Relaxed structures from a DFT study of HCl adsorbed on Mo(110)

They can include metastable forms and reference structures, such as a clean host or a free molecule. Learned potentials proposed many of the starting structures, and made any amorphous part.

A slab (ClHMo64), relaxed in rev-vdW-DF2 with the first 32 atoms held:
66
Lattice="10.9074 0 0 -3.6358 10.2836 0 0 0 25" pbc="T T F"
Mo 0 0 6
Mo 2.727 0 6
Mo 5.454 0 6
Mo 8.181 0 6
Mo -0.909 2.571 6
Mo 1.818 2.571 6
Mo 4.545 2.571 6
Mo 7.272 2.571 6
Mo -1.818 5.142 6
Mo 0.909 5.142 6
Mo 3.636 5.142 6
Mo 6.363 5.142 6
Mo -2.727 7.713 6
Mo 0 7.713 6
Mo 2.727 7.713 6
Mo 5.454 7.713 6
Mo 0.909 1.285 8.226
Mo 3.636 1.285 8.226
Mo 6.363 1.285 8.226
Mo 9.089 1.285 8.226
Mo 0 3.856 8.226
Mo 2.727 3.856 8.226
Mo 5.454 3.856 8.226
Mo 8.181 3.856 8.226
Mo -0.909 6.427 8.226
Mo 1.818 6.427 8.226
Mo 4.545 6.427 8.226
Mo 7.272 6.427 8.226
Mo -1.818 8.998 8.226
Mo 0.909 8.998 8.226
Mo 3.636 8.998 8.226
Mo 6.363 8.998 8.226
Mo 4.548 2.587 10.443
Mo 8.165 7.707 10.449
Mo 2.728 0.001 10.479
Mo 5.445 0.008 10.471
Mo -0.907 2.571 10.458
Mo 1.824 2.571 10.461
Mo 7.272 2.569 10.466
Mo 0.913 5.145 10.459
Mo 3.641 5.138 10.454
Mo 6.364 5.142 10.465
Mo 9.083 5.144 10.459
Mo -0.008 7.723 10.486
Mo 2.725 7.711 10.46
Mo 5.453 7.711 10.461
Mo -3.636 10.281 10.462
Mo 4.539 10.281 10.456
Mo 0.832 1.343 12.607
Mo 3.603 1.301 12.626
Mo 6.375 1.288 12.589
Mo 9.083 1.284 12.606
Mo 2.727 3.837 12.602
Mo 0.009 3.854 12.597
Mo 5.453 3.851 12.598
Mo 8.17 3.87 12.598
Mo -0.94 6.422 12.604
Mo 1.85 6.397 12.605
Mo 4.544 6.428 12.592
Mo 7.282 6.427 12.61
Mo 3.631 9.001 12.601
Mo 6.376 9.004 12.603
Mo -1.889 9.053 12.629
Mo 0.976 8.966 12.663
H 0.554 7.25 13.712
Cl -0.381 9.922 14.536

A slab (ClHMo64), relaxed in rev-vdW-DF2 with the first 32 atoms held:
66
Lattice="10.9074 0 0 -3.6358 10.2836 0 0 0 25" pbc="T T F"
Mo 0 0 6
Mo 2.727 0 6
Mo 5.454 0 6
Mo 8.181 0 6
Mo -0.909 2.571 6
Mo 1.818 2.571 6
Mo 4.545 2.571 6
Mo 7.272 2.571 6
Mo -1.818 5.142 6
Mo 0.909 5.142 6
Mo 3.636 5.142 6
Mo 6.363 5.142 6
Mo -2.727 7.713 6
Mo 0 7.713 6
Mo 2.727 7.713 6
Mo 5.454 7.713 6
Mo 0.909 1.285 8.226
Mo 3.636 1.285 8.226
Mo 6.363 1.285 8.226
Mo 9.089 1.285 8.226
Mo 0 3.856 8.226
Mo 2.727 3.856 8.226
Mo 5.454 3.856 8.226
Mo 8.181 3.856 8.226
Mo -0.909 6.427 8.226
Mo 1.818 6.427 8.226
Mo 4.545 6.427 8.226
Mo 7.272 6.427 8.226
Mo -1.818 8.998 8.226
Mo 0.909 8.998 8.226
Mo 3.636 8.998 8.226
Mo 6.363 8.998 8.226
Mo 0 0.001 10.46
Mo 2.727 0 10.462
Mo 5.456 0.003 10.464
Mo 1.817 2.571 10.46
Mo 4.543 2.571 10.464
Mo 7.271 2.571 10.463
Mo 9.989 2.577 10.468
Mo -1.818 5.142 10.461
Mo 0.911 5.141 10.463
Mo 3.637 5.142 10.46
Mo 6.372 5.135 10.468
Mo -2.728 7.714 10.463
Mo -0.001 7.711 10.463
Mo 2.727 7.713 10.462
Mo 5.454 7.712 10.46
Mo 4.546 10.282 10.464
Mo 0.911 1.285 12.6
Mo 3.631 1.284 12.6
Mo 6.352 1.271 12.594
Mo 9.089 1.27 12.585
Mo 0.014 3.867 12.583
Mo 2.727 3.856 12.602
Mo 5.44 3.85 12.584
Mo -0.899 6.441 12.593
Mo 1.822 6.427 12.602
Mo 4.544 6.429 12.6
Mo 7.277 6.445 12.583
Mo -1.819 9.002 12.602
Mo 0.908 8.997 12.603
Mo 3.636 8.993 12.6
Mo 6.362 8.999 12.602
Mo 8.18 3.855 12.676
Cl 8.144 3.807 15.347
H 8.887 4.862 15.572

A slab (ClHMo64), relaxed in rev-vdW-DF2 with the first 32 atoms held:
66
Lattice="10.9074 0 0 -3.6358 10.2836 0 0 0 25" pbc="T T F"
Mo 0 0 6
Mo 2.727 0 6
Mo 5.454 0 6
Mo 8.181 0 6
Mo -0.909 2.571 6
Mo 1.818 2.571 6
Mo 4.545 2.571 6
Mo 7.272 2.571 6
Mo -1.818 5.142 6
Mo 0.909 5.142 6
Mo 3.636 5.142 6
Mo 6.363 5.142 6
Mo -2.727 7.713 6
Mo 0 7.713 6
Mo 2.727 7.713 6
Mo 5.454 7.713 6
Mo 0.909 1.285 8.226
Mo 3.636 1.285 8.226
Mo 6.363 1.285 8.226
Mo 9.089 1.285 8.226
Mo 0 3.856 8.226
Mo 2.727 3.856 8.226
Mo 5.454 3.856 8.226
Mo 8.181 3.856 8.226
Mo -0.909 6.427 8.226
Mo 1.818 6.427 8.226
Mo 4.545 6.427 8.226
Mo 7.272 6.427 8.226
Mo -1.818 8.998 8.226
Mo 0.909 8.998 8.226
Mo 3.636 8.998 8.226
Mo 6.363 8.998 8.226
Mo 1.818 2.587 10.449
Mo 5.439 7.704 10.443
Mo 2.714 0.004 10.486
Mo -0.907 2.571 10.462
Mo 4.54 2.576 10.459
Mo 7.271 2.569 10.458
Mo -1.818 5.147 10.456
Mo 0.91 5.142 10.461
Mo 3.636 5.14 10.465
Mo 6.364 5.141 10.466
Mo 0.001 7.715 10.46
Mo 2.732 7.709 10.454
Mo 8.169 7.717 10.471
Mo 1.816 10.278 10.459
Mo 4.546 10.278 10.461
Mo 7.271 10.282 10.48
Mo 0.833 1.333 12.63
Mo 3.629 1.316 12.605
Mo 6.367 1.278 12.597
Mo 9.009 1.339 12.608
Mo -0.002 3.841 12.603
Mo 2.729 3.845 12.61
Mo 5.436 3.86 12.599
Mo 8.18 3.863 12.606
Mo -0.913 6.43 12.601
Mo 1.815 6.427 12.592
Mo 4.548 6.429 12.598
Mo 7.273 6.414 12.588
Mo 0.948 8.978 12.605
Mo 3.653 9.003 12.602
Mo 6.335 9.023 12.625
Mo -1.767 8.944 12.663
H -0.293 9.911 13.713
Cl -3.124 9.899 14.533

A slab (ClHMo64), relaxed in rev-vdW-DF2 with the first 32 atoms held:
66
Lattice="10.9074 0 0 -3.6358 10.2836 0 0 0 25" pbc="T T F"
Mo 0 0 6
Mo 2.727 0 6
Mo 5.454 0 6
Mo 8.181 0 6
Mo -0.909 2.571 6
Mo 1.818 2.571 6
Mo 4.545 2.571 6
Mo 7.272 2.571 6
Mo -1.818 5.142 6
Mo 0.909 5.142 6
Mo 3.636 5.142 6
Mo 6.363 5.142 6
Mo -2.727 7.713 6
Mo 0 7.713 6
Mo 2.727 7.713 6
Mo 5.454 7.713 6
Mo 0.909 1.285 8.226
Mo 3.636 1.285 8.226
Mo 6.363 1.285 8.226
Mo 9.089 1.285 8.226
Mo 0 3.856 8.226
Mo 2.727 3.856 8.226
Mo 5.454 3.856 8.226
Mo 8.181 3.856 8.226
Mo -0.909 6.427 8.226
Mo 1.818 6.427 8.226
Mo 4.545 6.427 8.226
Mo 7.272 6.427 8.226
Mo -1.818 8.998 8.226
Mo 0.909 8.998 8.226
Mo 3.636 8.998 8.226
Mo 6.363 8.998 8.226
Mo 6.363 5.159 10.449
Mo -0.923 10.275 10.443
Mo 5.443 0.005 10.471
Mo 8.182 0.002 10.46
Mo 1.82 2.565 10.461
Mo 4.545 2.57 10.479
Mo 7.26 2.575 10.486
Mo 9.998 2.566 10.459
Mo 0.91 5.14 10.458
Mo 3.639 5.142 10.462
Mo 9.086 5.147 10.459
Mo -2.726 7.712 10.465
Mo 0.002 7.713 10.466
Mo 2.728 7.719 10.456
Mo 5.456 7.714 10.461
Mo -3.63 10.281 10.455
Mo 0.927 1.292 12.603
Mo 3.612 1.311 12.626
Mo 9.128 1.267 12.605
Mo 0.006 3.849 12.597
Mo 2.649 3.909 12.607
Mo 5.381 3.903 12.628
Mo 8.176 3.888 12.604
Mo -0.925 6.433 12.598
Mo 1.818 6.434 12.606
Mo 4.544 6.413 12.604
Mo 7.275 6.418 12.61
Mo -1.813 9.001 12.599
Mo 0.911 8.987 12.589
Mo 3.633 9.001 12.601
Mo 6.362 8.999 12.592
Mo 6.415 1.233 12.662
H 7.891 2.2 13.714
Cl 5.062 2.193 14.535

A slab (ClHMo64), relaxed in rev-vdW-DF2 with the first 32 atoms held:
66
Lattice="10.9074 0 0 -3.6358 10.2836 0 0 0 25" pbc="T T F"
Mo 0 0 6
Mo 2.727 0 6
Mo 5.454 0 6
Mo 8.181 0 6
Mo -0.909 2.571 6
Mo 1.818 2.571 6
Mo 4.545 2.571 6
Mo 7.272 2.571 6
Mo -1.818 5.142 6
Mo 0.909 5.142 6
Mo 3.636 5.142 6
Mo 6.363 5.142 6
Mo -2.727 7.713 6
Mo 0 7.713 6
Mo 2.727 7.713 6
Mo 5.454 7.713 6
Mo 0.909 1.285 8.226
Mo 3.636 1.285 8.226
Mo 6.363 1.285 8.226
Mo 9.089 1.285 8.226
Mo 0 3.856 8.226
Mo 2.727 3.856 8.226
Mo 5.454 3.856 8.226
Mo 8.181 3.856 8.226
Mo -0.909 6.427 8.226
Mo 1.818 6.427 8.226
Mo 4.545 6.427 8.226
Mo 7.272 6.427 8.226
Mo -1.818 8.998 8.226
Mo 0.909 8.998 8.226
Mo 3.636 8.998 8.226
Mo 6.363 8.998 8.226
Mo 0.003 0.016 10.443
Mo 3.62 5.136 10.449
Mo 5.455 0 10.457
Mo 8.187 0 10.462
Mo -0.904 2.567 10.454
Mo 1.819 2.571 10.465
Mo 4.539 2.573 10.459
Mo 7.276 2.574 10.459
Mo 0.909 5.14 10.461
Mo 9.088 5.139 10.46
Mo 6.354 5.152 10.486
Mo -0.006 7.71 10.456
Mo 2.727 7.71 10.462
Mo 5.455 7.713 10.479
Mo 8.172 7.721 10.471
Mo -0.908 10.282 10.466
Mo 0.908 1.279 12.599
Mo 3.625 1.299 12.598
Mo 6.372 1.283 12.597
Mo 9.09 1.266 12.602
Mo 8.213 3.825 12.605
Mo -0.001 3.857 12.592
Mo 2.737 3.856 12.61
Mo 5.423 3.851 12.604
Mo -0.913 6.429 12.601
Mo 1.831 6.433 12.604
Mo 4.474 6.482 12.629
Mo -1.806 9 12.589
Mo 0.903 8.996 12.606
Mo 6.331 9.013 12.627
Mo 3.559 9.055 12.607
Mo 7.339 6.395 12.663
H 6.918 4.68 13.713
Cl 5.984 7.349 14.536
